Relaxed crystal structures

NaAl3Si3O11 (Cc), relaxed in r2SCAN:
{"group": "Cc", "cell": {"a": 5.199, "b": 9.141, "c": 19.583, "beta": 87.65}, "sites": [["Na", "4a", 0.1273, -0.1254, 0.0167], ["Al", "4a", 0.1225, 0.2195, 0.0958], ["Al", "4a", 0.2407, 0.3869, 0.2345], ["Al", "4a", 0.2938, 0.0763, 0.2348], ["Si", "4a", 0.102, 0.4563, 0.5933], ["Si", "4a", 0.396, 0.24, 0.3761], ["Si", "4a", 0.4192, 0.0844, 0.8769], ["O", "4a", 0.0159, -0.0184, 0.2419], ["O", "4a", 0.0532, 0.4867, 0.6763], ["O", "4a", 0.2042, 0.3907, 0.0599], ["O", "4a", 0.2031, 0.2319, 0.181], ["O", "4a", 0.1634, 0.1812, 0.8935], ["O", "4a", 0.1586, 0.333, 0.4121], ["O", "4a", 0.3046, 0.3242, 0.579], ["O", "4a", 0.3282, 0.0846, 0.0611], ["O", "4a", 0.3463, 0.2242, 0.2963], ["O", "4a", 0.3802, 0.0777, 0.4119], ["O", "4a", 0.4837, 0.0595, 0.7965]]}

NaAl3Si3O11 (P21/c), relaxed in r2SCAN:
{"group": "P2_1/n", "cell": {"a": 5.142, "b": 9.12, "c": 19.417, "beta": 92.26}, "sites": [["Na", "4e", 0.0028, 0.0762, 0.2497], ["Al", "4e", 0.4406, 0.2625, 0.1428], ["Al", "4e", 0.2227, 0.4039, 0.0011], ["Al", "4e", 0.7217, 0.9042, -0.0013], ["Si", "4e", 0.9183, 0.758, 0.1409], ["Si", "4e", 0.4396, 0.9358, 0.142], ["Si", "4e", 0.9658, 0.4377, 0.1437], ["O", "2a", 0, 0, 0], ["O", "2d", 0.5, 0.5, 0], ["O", "4e", 0.3321, 0.2476, 0.0572], ["O", "4e", 0.839, 0.7479, 0.0602], ["O", "4e", 0.4801, 0.9616, 0.0603], ["O", "4e", 0.9856, 0.4697, 0.0612], ["O", "4e", 0.3694, 0.0881, 0.1782], ["O", "4e", 0.871, 0.5978, 0.1758], ["O", "4e", 0.2487, 0.4005, 0.1787], ["O", "4e", 0.7185, 0.8739, 0.1757], ["O", "4e", 0.2164, 0.8121, 0.1567], ["O", "4e", 0.7627, 0.3109, 0.1614]]}
